Relaxed structures: Fm-3m Al(111) on Fm-3m CoSi2(111)

7 cells of Al(111) on 4 of CoSi2(111), with [12-3] along [10-1]; the film is strained by +0.9% and +0.9% in the plane and −0.5% along its normal. The learned potential PET-MAD placed the film on the substrate, for up to three pairs of terminations. DFT then relaxed up to 6 Å on each side of the interface, with the rest of the substrate held and the rest of the film rigid, and the same atoms of each slab alone.

The interface (Al42Co16Si32), relaxed in r2SCAN+rVV10:
90
Lattice="7.5065 0 0 -3.7533 6.5009 0 0 0 38.4" pbc="T T F"
Si -0.005 2.168 7.29
Si 3.748 2.168 7.29
Si -1.882 5.418 7.29
Si 1.871 5.418 7.29
Co 1.873 3.248 7.907
Co 5.626 3.248 7.907
Co -0.004 6.499 7.907
Co 3.749 6.499 7.907
Si 1.873 1.083 8.684
Si 5.626 1.083 8.684
Si -0.004 4.333 8.684
Si 3.749 4.333 8.684
Si 3.75 0.002 10.208
Si 7.504 0.002 10.208
Si 1.874 3.252 10.208
Si 5.627 3.252 10.208
Co 1.87 1.084 10.98
Co 5.623 1.084 10.98
Co -0.007 4.334 10.98
Co 3.747 4.334 10.98
Si -0.003 2.168 11.747
Si 3.75 2.168 11.747
Si -1.88 5.418 11.747
Si 1.873 5.418 11.747
Si 1.876 1.069 13.273
Si 5.631 1.08 13.262
Si -0.006 4.336 13.274
Si 3.764 4.332 13.274
Co -0.015 2.158 14.044
Co 3.766 2.152 14.043
Co 1.881 5.43 14.043
Co -1.877 5.413 14.086
Si 1.876 3.247 14.72
Si 5.625 3.25 14.825
Si -3.752 6.499 14.826
Si -0.003 6.496 14.824
Si -0.016 2.157 16.287
Si 3.762 2.159 16.285
Si 1.873 5.431 16.287
Si -1.88 5.415 16.353
Co 1.872 3.249 16.988
Co -0.001 0.017 17.203
Co 5.609 3.239 17.199
Co 0.013 6.489 17.2
Si 1.911 1.144 17.669
Si 5.627 1.081 17.685
Si 0.031 4.27 17.665
Si 3.678 4.332 17.666
Al 1.868 3.25 19.489
Al 3.947 1.308 19.673
Al -0.852 2.417 19.675
Al 2.505 6.012 19.677
Al 1.251 0.426 19.917
Al 4.615 4.127 19.918
Al -0.27 5.189 19.921
Al 5.614 1.083 22.028
Al 2.949 0.184 22.11
Al 0.788 2.049 22.052
Al 3.446 2.919 22.063
Al -1.345 3.841 22.111
Al 1.354 4.782 22.059
Al 3.976 5.723 22.108
Al -0.287 0.771 24.398
Al 2.394 1.7 24.398
Al 5.075 2.629 24.398
Al 0.25 3.557 24.398
Al 2.931 4.486 24.398
Al -1.895 5.415 24.398
Al 0.786 6.343 24.398
Al 1.322 0.462 26.683
Al 4.003 1.39 26.683
Al -0.823 2.319 26.683
Al 1.858 3.248 26.683
Al 4.539 4.176 26.683
Al -0.287 5.105 26.683
Al 2.394 6.034 26.683
Al 2.935 0.148 28.965
Al 5.615 1.076 28.965
Al 0.79 2.005 28.965
Al 3.471 2.934 28.965
Al -1.355 3.862 28.965
Al 1.326 4.791 28.965
Al 4.007 5.72 28.965
Al -0.284 0.76 31.271
Al 2.397 1.689 31.271
Al 5.078 2.618 31.271
Al 0.252 3.546 31.271
Al 2.933 4.475 31.271
Al -1.893 5.404 31.271
Al 0.788 6.332 31.271

The strained slab of Fm-3m Al(111) alone (Al42), relaxed in r2SCAN+rVV10:
42
Lattice="7.5065 0 0 -3.7533 6.5009 0 0 0 25.6" pbc="T T F"
Al 1.361 0.454 7.025
Al 4.042 1.383 7.025
Al -0.784 2.312 7.025
Al 1.897 3.24 7.025
Al 4.578 4.169 7.025
Al -0.248 5.098 7.025
Al 2.433 6.026 7.025
Al 2.948 0.147 9.347
Al 5.629 1.076 9.347
Al 0.804 2.005 9.347
Al 3.485 2.933 9.347
Al -1.341 3.862 9.347
Al 1.34 4.791 9.347
Al 4.021 5.719 9.347
Al -0.272 0.773 11.658
Al 2.409 1.702 11.658
Al 5.09 2.63 11.658
Al 0.264 3.559 11.658
Al 2.945 4.488 11.658
Al -1.881 5.417 11.658
Al 0.8 6.345 11.658
Al 1.336 0.463 13.943
Al 4.017 1.392 13.943
Al -0.809 2.321 13.943
Al 1.872 3.249 13.943
Al 4.553 4.178 13.943
Al -0.272 5.107 13.943
Al 2.409 6.036 13.943
Al 2.949 0.149 16.224
Al 5.63 1.078 16.224
Al 0.804 2.007 16.224
Al 3.485 2.935 16.224
Al -1.341 3.864 16.224
Al 1.34 4.793 16.224
Al 4.021 5.721 16.224
Al -0.27 0.762 18.531
Al 2.411 1.691 18.531
Al 5.092 2.619 18.531
Al 0.266 3.548 18.531
Al 2.947 4.477 18.531
Al -1.878 5.405 18.531
Al 0.802 6.334 18.531
